Relaxed structures from a DFT study of Bi on Si's site at the 30° Shockley partial in Si (Fd-3m)

They can include metastable forms and reference structures, such as a clean host or a free molecule. Learned potentials proposed many of the starting structures, and made any amorphous part.

The defect in the dipole's cell (BiSi575, charge -1), relaxed in r2SCAN:
576
Lattice="20.5541 -18.8822 0.9265 19.5229 18.8822 -0.7957 0 0 15.3992" pbc="T T T"
Si 11.993 9.036 -0.322
Si 27.566 9.822 -0.265
Si 16.5 5.889 -0.153
Si 25.382 6.669 -0.169
Si 25.361 9.018 -0.181
Si 14.233 9.819 -0.209
Si 14.258 12.188 -0.193
Si 16.55 3.533 -0.085
Si 23.222 3.527 -0.063
Si 23.172 5.88 -0.12
Si 18.726 6.668 -0.123
Si 18.708 9.024 -0.141
Si 20.932 9.806 -0.134
Si 20.942 12.162 -0.109
Si 23.161 12.948 -0.133
Si 16.505 12.953 -0.12
Si 16.568 15.31 -0.05
Si 23.199 15.304 -0.07
Si 21.015 2.74 -0.042
Si 18.812 16.106 -0.021
Si 12.381 -0.411 0.138
Si 18.912 -0.398 0.081
Si 14.551 0.39 0.067
Si 21.116 0.385 0.063
Si 12.422 -2.78 0.264
Si 25.735 -2.753 0.262
Si 28.083 -6.661 0.404
Si 10.288 -6.038 0.434
Si 10.285 -3.729 0.434
Si 30.317 -3.438 0.448
Si 30.319 -5.83 0.501
Si 8.047 -6.728 0.553
Si 5.882 -2.772 0.668
Si 32.595 -2.695 0.808
Si 5.964 -0.391 0.842
Si 3.803 0.41 0.931
Si 39.592 -0.411 1.068
Si 37.409 0.392 1.12
Si 32.868 -0.351 1.233
Si 4.069 2.765 1.157
Si 6.336 3.532 1.239
Si 6.379 5.896 1.316
Si 33.12 3.585 1.413
Si 33.132 5.929 1.471
Si 8.628 6.651 1.516
Si 30.899 2.888 1.649
Si 10.876 9.847 1.576
Si 9.19 -0.625 1.713
Si 10.951 2.696 1.678
Si 13.136 5.883 1.678
Si 28.674 6.766 1.655
Si 15.358 9.033 1.73
Si 28.674 9.091 1.654
Si 13.174 3.519 1.76
Si 26.54 3.543 1.804
Si 19.842 5.881 1.813
Si 26.494 5.9 1.753
Si 15.368 6.671 1.755
Si 22.059 6.663 1.805
Si 22.037 9.016 1.789
Si 17.592 9.809 1.781
Si 24.253 9.799 1.754
Si 24.254 12.148 1.775
Si 17.611 12.167 1.807
Si 19.842 12.951 1.826
Si 17.677 2.744 1.864
Si 24.338 2.747 1.869
Si 19.894 3.526 1.873
Si 19.897 15.308 1.895
Si 22.122 16.105 1.88
Si 15.595 -0.399 2.041
Si 22.225 -0.404 2.005
Si 28.831 -0.376 1.958
Si 11.248 0.369 2.035
Si 17.799 0.392 2.005
Si 24.411 0.392 1.995
Si 17.973 -16.119 2.087
Si 20.196 -15.321 2.072
Si 20.242 -12.964 2.146
Si 20.168 -3.54 2.116
Si 15.723 -2.754 2.128
Si 22.383 -2.757 2.125
Si 15.818 -12.165 2.199
Si 22.47 -12.179 2.164
Si 15.818 -9.815 2.227
Si 22.485 -9.82 2.195
Si 18.033 -9.031 2.19
Si 24.717 -9.04 2.243
Si 18.009 -6.678 2.179
Si 24.705 -6.679 2.223
Si 13.569 -5.905 2.242
Si 20.225 -5.894 2.171
Si 13.526 -3.552 2.191
Si 26.893 -3.526 2.224
Si 26.936 -5.889 2.302
Si 9.172 -2.885 2.325
Si 29.119 -2.703 2.308
Si 30.907 0.618 2.252
Si 29.202 -9.849 2.401
Si 11.385 -9.063 2.351
Si 11.374 -6.726 2.372
Si 31.45 -6.652 2.459
Si 6.942 -5.955 2.499
Si 6.963 -3.617 2.543
Si 33.7 -5.894 2.649
Si 33.743 -3.527 2.715
Si 7.263 0.366 2.694
Si 36.02 -2.773 2.805
Si 2.749 -0.409 2.853
Si 0.569 0.398 2.902
Si 36.317 -0.421 3.024
Si 34.15 0.373 3.098
Si 7.481 2.707 3.148
Si 34.202 2.754 3.296
Si 32.029 6.707 3.419
Si 9.75 3.435 3.535
Si 9.754 5.827 3.475
Si 11.993 9.034 3.529
Si 29.798 3.715 3.556
Si 29.786 6.025 3.557
Si 11.989 6.653 3.575
Si 14.233 9.817 3.642
Si 27.571 9.833 3.602
Si 14.317 2.738 3.728
Si 27.657 2.769 3.726
Si 16.494 5.886 3.699
Si 23.176 5.884 3.733
Si 18.721 6.666 3.729
Si 25.386 6.674 3.685
Si 18.706 9.024 3.71
Si 25.364 9.025 3.671
Si 20.931 9.807 3.717
Si 14.255 12.185 3.66
Si 20.947 12.164 3.742
Si 16.499 12.954 3.732
Si 23.17 12.95 3.717
Si 21.02 2.742 3.809
Si 16.542 3.528 3.768
Si 23.228 3.531 3.79
Si 16.556 15.312 3.805
Si 23.22 15.308 3.779
Si 18.798 16.105 3.831
Si 18.935 -0.397 3.93
Si 25.527 -0.396 3.93
Si 14.438 0.388 3.948
Si 21.131 0.389 3.921
Si 27.709 0.401 3.864
Si 21.286 -16.115 3.989
Si 16.886 -15.321 4.036
Si 23.525 -15.319 4.016
Si 19.048 -2.751 4.03
Si 12.227 -0.428 4.045
Si 16.916 -12.964 4.105
Si 23.579 -12.96 4.092
Si 19.136 -12.175 4.08
Si 19.143 -9.818 4.111
Si 21.367 -9.034 4.116
Si 21.347 -6.678 4.103
Si 16.898 -5.895 4.105
Si 23.573 -5.897 4.132
Si 16.843 -3.542 4.053
Si 23.521 -3.541 4.069
Si 12.415 -2.774 4.122
Si 25.741 -2.745 4.113
Si 25.82 -12.185 4.158
Si 12.507 -9.842 4.242
Si 25.845 -9.817 4.181
Si 14.71 -9.033 4.162
Si 14.689 -6.684 4.155
Si 28.084 -9.036 4.298
Si 28.092 -6.655 4.252
Si 10.243 -5.913 4.293
Si 30.332 -5.834 4.347
Si 10.226 -3.553 4.299
Si 30.345 -3.446 4.289
Si 8.039 -6.71 4.415
Si 5.923 -2.792 4.513
Si 32.636 -2.729 4.642
Si 6.145 -0.43 4.635
Si 3.94 0.391 4.743
Si 30.94 0.617 4.713
Si 39.533 -0.41 4.936
Si 33.006 -0.397 4.983
Si 37.351 0.392 4.993
Si 4.088 2.756 4.998
Si 6.35 3.522 5.074
Si 33.138 3.605 5.245
Si 6.387 5.89 5.158
Si 33.139 5.942 5.321
Si 30.935 2.866 5.386
Si 8.633 6.65 5.361
Si 10.876 9.847 5.426
Si 10.923 2.682 5.544
Si 13.126 5.873 5.532
Si 28.696 6.724 5.519
Si 28.684 9.06 5.509
Si 13.158 3.505 5.616
Si 26.501 5.894 5.603
Si 15.361 6.664 5.607
Si 15.355 9.028 5.58
Si 22.036 9.016 5.64
Si 17.589 9.807 5.631
Si 24.251 9.796 5.606
Si 24.25 12.145 5.632
Si 29.001 -0.348 5.718
Si 17.68 2.746 5.712
Si 24.347 2.743 5.719
Si 19.896 3.528 5.721
Si 26.547 3.541 5.655
Si 19.842 5.882 5.662
Si 22.059 6.664 5.656
Si 17.61 12.167 5.656
Si 19.842 12.952 5.674
Si 19.897 15.31 5.74
Si 22.127 16.108 5.721
Si 15.623 -0.401 5.85
Si 17.814 0.393 5.833
Si 17.965 -16.12 5.944
Si 20.189 -15.319 5.927
Si 22.246 -0.402 5.862
Si 24.446 0.389 5.851
Si 20.238 -12.961 5.998
Si 15.825 -12.16 6.045
Si 22.467 -12.172 6.016
Si 22.487 -9.813 6.045
Si 18.036 -9.028 6.041
Si 18.011 -6.675 6.032
Si 20.227 -5.892 6.022
Si 13.531 -3.559 6.04
Si 20.171 -3.537 5.966
Si 15.726 -2.755 5.97
Si 22.386 -2.754 5.975
Si 11.092 0.349 5.986
Si 15.821 -9.811 6.077
Si 24.721 -9.031 6.094
Si 24.716 -6.667 6.071
Si 13.573 -5.911 6.084
Si 26.95 -5.873 6.147
Si 26.922 -3.504 6.068
Si 29.16 -2.683 6.141
Si 29.203 -9.849 6.249
Si 11.386 -9.071 6.172
Si 11.377 -6.735 6.17
Si 31.447 -6.652 6.314
Si 9.146 -2.874 6.306
Si 6.934 -5.954 6.364
Si 6.945 -3.619 6.428
Si 33.697 -5.899 6.505
Si 33.739 -3.535 6.581
Si 7.102 0.395 6.648
Si 36.005 -2.767 6.662
Si 2.789 -0.405 6.652
Si 0.597 0.397 6.715
Si 36.214 -0.406 6.891
Si 9.148 -0.622 6.962
Si 34.027 0.41 6.952
Si 7.452 2.726 7.018
Si 34.173 2.771 7.147
Si 9.747 5.834 7.329
Si 32.026 6.713 7.267
Si 9.735 3.445 7.391
Si 29.87 3.545 7.396
Si 29.828 5.901 7.393
Si 11.984 6.655 7.428
Si 11.991 9.036 7.38
Si 27.57 9.816 7.444
Si 16.497 5.891 7.549
Si 25.386 6.665 7.533
Si 25.363 9.015 7.52
Si 14.233 9.815 7.493
Si 14.257 12.181 7.511
Si 14.329 2.738 7.575
Si 27.678 2.757 7.566
Si 16.548 3.535 7.616
Si 23.227 3.527 7.635
Si 23.174 5.88 7.581
Si 18.723 6.669 7.579
Si 18.705 9.025 7.561
Si 20.929 9.807 7.568
Si 20.939 12.163 7.593
Si 23.159 12.949 7.569
Si 16.5 12.958 7.581
Si 23.197 15.305 7.632
Si 25.648 -0.388 7.746
Si 27.872 0.408 7.671
Si 21.018 2.739 7.657
Si 16.557 15.318 7.654
Si 18.802 16.108 7.678
Si 21.291 -16.116 7.833
Si 12.378 -0.412 7.841
Si 18.911 -0.399 7.783
Si 14.547 0.39 7.77
Si 21.117 0.385 7.766
Si 16.869 -15.322 7.887
Si 23.531 -15.323 7.857
Si 23.582 -12.963 7.935
Si 19.132 -12.176 7.932
Si 16.837 -3.539 7.904
Si 23.533 -3.533 7.914
Si 19.044 -2.752 7.879
Si 16.911 -12.965 7.957
Si 25.824 -12.191 8.002
Si 19.145 -9.818 7.961
Si 25.846 -9.822 8.028
Si 14.705 -9.038 8.013
Si 21.368 -9.032 7.967
Si 14.68 -6.688 8.007
Si 21.354 -6.674 7.951
Si 16.889 -5.894 7.956
Si 23.58 -5.891 7.98
Si 12.421 -2.78 7.965
Si 25.758 -2.74 7.955
Si 12.491 -9.824 8.092
Si 28.084 -9.036 8.146
Si 28.091 -6.655 8.101
Si 10.288 -6.04 8.135
Si 10.284 -3.731 8.135
Si 30.34 -3.436 8.144
Si 30.325 -5.827 8.2
Si 8.049 -6.732 8.259
Si 5.879 -2.769 8.371
Si 32.617 -2.714 8.497
Si 5.962 -0.389 8.544
Si 3.801 0.411 8.633
Si 32.852 -0.367 8.818
Si 39.557 -0.406 8.76
Si 37.363 0.391 8.812
Si 4.068 2.766 8.857
Si 6.335 3.532 8.939
Si 6.378 5.897 9.015
Si 33.106 3.598 9.106
Si 33.13 5.934 9.167
Si 8.627 6.652 9.215
Si 30.934 2.777 9.329
Si 28.71 6.697 9.328
Si 28.691 9.04 9.341
Si 10.874 9.85 9.277
Si 9.19 -0.625 9.416
Si 10.951 2.696 9.379
Si 13.135 5.884 9.379
Si 26.509 5.886 9.446
Si 15.355 9.035 9.434
Si 13.173 3.52 9.461
Si 26.554 3.532 9.493
Si 19.842 5.88 9.512
Si 15.366 6.673 9.458
Si 22.06 6.662 9.504
Si 22.038 9.015 9.488
Si 17.589 9.811 9.481
Si 24.254 9.797 9.453
Si 24.255 12.146 9.475
Si 17.607 12.17 9.507
Si 19.838 12.954 9.526
Si 24.476 0.385 9.649
Si 17.678 2.744 9.563
Si 24.353 2.74 9.559
Si 19.896 3.526 9.57
Si 19.89 15.311 9.594
Si 22.117 16.107 9.579
Si 15.594 -0.401 9.741
Si 22.27 -0.402 9.681
Si 28.952 -0.349 9.651
Si 11.247 0.369 9.736
Si 17.798 0.391 9.704
Si 17.961 -16.121 9.789
Si 20.187 -15.323 9.773
Si 20.238 -12.965 9.846
Si 20.174 -3.538 9.811
Si 15.723 -2.756 9.827
Si 22.39 -2.755 9.817
Si 15.817 -12.166 9.898
Si 22.468 -12.179 9.863
Si 15.819 -9.817 9.926
Si 22.486 -9.819 9.893
Si 18.033 -9.03 9.889
Si 24.718 -9.038 9.941
Si 18.012 -6.677 9.877
Si 24.71 -6.675 9.92
Si 13.568 -5.91 9.941
Si 20.228 -5.892 9.867
Si 13.526 -3.556 9.891
Si 26.91 -3.516 9.914
Si 11.387 -9.073 10.049
Si 26.941 -5.881 9.998
Si 9.172 -2.885 10.026
Si 29.133 -2.686 9.995
Si 31.06 0.553 9.966
Si 29.2 -9.848 10.1
Si 11.374 -6.734 10.071
Si 31.445 -6.648 10.163
Si 6.942 -5.955 10.199
Si 6.963 -3.617 10.243
Si 33.697 -5.896 10.351
Si 33.74 -3.532 10.418
Si 7.263 0.367 10.394
Si 36.008 -2.76 10.51
Si 2.734 -0.407 10.549
Si 0.549 0.398 10.594
Si 36.26 -0.402 10.728
Si 34.068 0.401 10.72
Si 7.48 2.708 10.847
Si 34.169 2.764 10.989
Si 32.026 6.693 11.121
Si 9.749 3.437 11.234
Si 29.804 3.631 11.213
Si 9.754 5.829 11.175
Si 11.992 9.037 11.23
Si 29.797 5.96 11.257
Si 11.988 6.655 11.276
Si 14.23 9.823 11.346
Si 27.579 9.813 11.283
Si 14.318 2.738 11.427
Si 27.647 2.761 11.429
Si 16.494 5.886 11.399
Si 23.182 5.88 11.426
Si 18.721 6.666 11.428
Si 25.394 6.668 11.376
Si 18.706 9.024 11.409
Si 25.368 9.019 11.367
Si 20.931 9.807 11.415
Si 14.25 12.194 11.366
Si 20.946 12.165 11.439
Si 16.496 12.958 11.432
Si 23.169 12.95 11.415
Si 27.731 0.403 11.506
Si 21.026 2.74 11.503
Si 16.543 3.528 11.467
Si 23.235 3.525 11.48
Si 16.552 15.317 11.503
Si 23.219 15.309 11.476
Si 18.793 16.108 11.532
Si 18.95 -0.398 11.619
Si 25.549 -0.4 11.611
Si 14.438 0.387 11.648
Si 21.152 0.386 11.6
Si 21.28 -16.116 11.688
Si 16.864 -15.327 11.738
Si 23.52 -15.32 11.716
Si 19.052 -2.752 11.726
Si 12.227 -0.429 11.745
Si 16.91 -12.968 11.807
Si 23.576 -12.962 11.791
Si 19.13 -12.179 11.78
Si 19.141 -9.821 11.81
Si 21.364 -9.037 11.815
Si 21.346 -6.68 11.8
Si 16.898 -5.897 11.803
Si 23.571 -5.9 11.829
Si 16.845 -3.543 11.751
Si 23.52 -3.543 11.763
Si 12.415 -2.776 11.821
Si 25.74 -2.752 11.802
Si 25.818 -12.186 11.857
Si 12.504 -9.853 11.943
Si 25.842 -9.819 11.88
Si 14.708 -9.04 11.862
Si 14.689 -6.689 11.854
Si 28.082 -9.036 11.996
Si 28.087 -6.656 11.952
Si 10.245 -5.918 11.991
Si 10.226 -3.557 11.998
Si 30.329 -3.432 11.984
Si 8.044 -6.724 12.105
Si 30.323 -5.823 12.051
Si 5.922 -2.791 12.21
Si 32.612 -2.719 12.331
Si 6.14 -0.429 12.332
Si 3.934 0.392 12.438
Si 32.977 -0.396 12.628
Si 39.52 -0.407 12.633
Si 37.335 0.393 12.685
Si 4.087 2.757 12.696
Si 6.349 3.522 12.773
Si 6.387 5.891 12.857
Si 33.135 3.608 12.961
Si 33.142 5.945 13.027
Si 8.632 6.651 13.061
Si 10.875 9.853 13.126
Si 10.924 2.682 13.243
Si 30.896 3.012 13.156
Si 13.127 5.873 13.231
Si 28.695 6.719 13.201
Si 28.684 9.055 13.198
Si 13.159 3.504 13.315
Si 26.499 5.894 13.302
Si 15.361 6.665 13.307
Si 22.062 6.662 13.349
Si 15.355 9.029 13.28
Si 22.038 9.014 13.336
Si 17.59 9.807 13.329
Si 24.253 9.795 13.301
Si 24.251 12.144 13.328
Si 17.683 2.745 13.409
Si 24.339 2.742 13.418
Si 19.899 3.526 13.417
Si 26.536 3.541 13.354
Si 19.845 5.881 13.358
Si 17.612 12.167 13.352
Si 19.843 12.952 13.372
Si 19.9 15.31 13.436
Si 22.128 16.108 13.42
Si 28.665 -0.457 13.487
Si 15.63 -0.402 13.545
Si 17.824 0.392 13.524
Si 24.441 0.388 13.532
Si 17.955 -16.121 13.643
Si 20.181 -15.322 13.626
Si 22.244 -0.403 13.551
Si 20.232 -12.966 13.697
Si 15.826 -12.156 13.749
Si 22.461 -12.18 13.716
Si 22.478 -9.823 13.744
Si 18.036 -9.027 13.741
Si 18.011 -6.675 13.731
Si 20.227 -5.893 13.72
Si 13.532 -3.559 13.739
Si 20.171 -3.538 13.665
Si 15.728 -2.756 13.668
Si 22.387 -2.756 13.671
Si 11.093 0.349 13.684
Si 15.822 -9.809 13.778
Si 24.709 -9.047 13.793
Si 24.694 -6.69 13.771
Si 13.574 -5.912 13.782
Si 26.922 -5.909 13.85
Si 26.874 -3.554 13.768
Si 29.092 -2.745 13.844
Si 29.202 -9.847 13.948
Si 11.386 -9.075 13.871
Si 11.378 -6.738 13.87
Si 31.445 -6.644 14.012
Si 9.146 -2.875 14.003
Si 6.936 -5.959 14.053
Si 6.945 -3.622 14.122
Bi 30.983 0.557 14.064
Si 33.691 -5.875 14.209
Si 33.727 -3.499 14.278
Si 2.79 -0.405 14.349
Si 7.101 0.396 14.345
Si 36.01 -2.769 14.366
Si 0.599 0.397 14.409
Si 36.265 -0.418 14.616
Si 9.148 -0.622 14.657
Si 34.076 0.361 14.674
Si 7.452 2.726 14.717
Si 34.173 2.741 14.852
Si 9.747 5.834 15.028
Si 32.023 6.719 14.975
Si 9.735 3.445 15.09
Si 29.807 3.672 15.136
Si 29.791 5.998 15.135
Si 11.985 6.655 15.126
Si 14.331 2.738 15.273
Si 27.649 2.762 15.276
Si 27.691 0.397 15.423
Si 21.292 -16.117 15.53
Si 25.517 -0.402 15.496
Si 16.863 -15.327 15.59
Si 23.532 -15.324 15.556
Si 23.581 -12.965 15.635
Si 19.13 -12.18 15.632
Si 16.838 -3.538 15.603
Si 23.515 -3.545 15.618
Si 19.045 -2.752 15.579
Si 16.909 -12.968 15.658
Si 25.824 -12.193 15.702
Si 19.141 -9.822 15.661
Si 25.843 -9.825 15.728
Si 14.706 -9.033 15.713
Si 21.364 -9.038 15.667
Si 14.681 -6.683 15.707
Si 21.345 -6.681 15.653
Si 16.891 -5.892 15.655
Si 23.569 -5.902 15.682
Si 12.493 -9.819 15.796
Si 28.082 -9.04 15.847
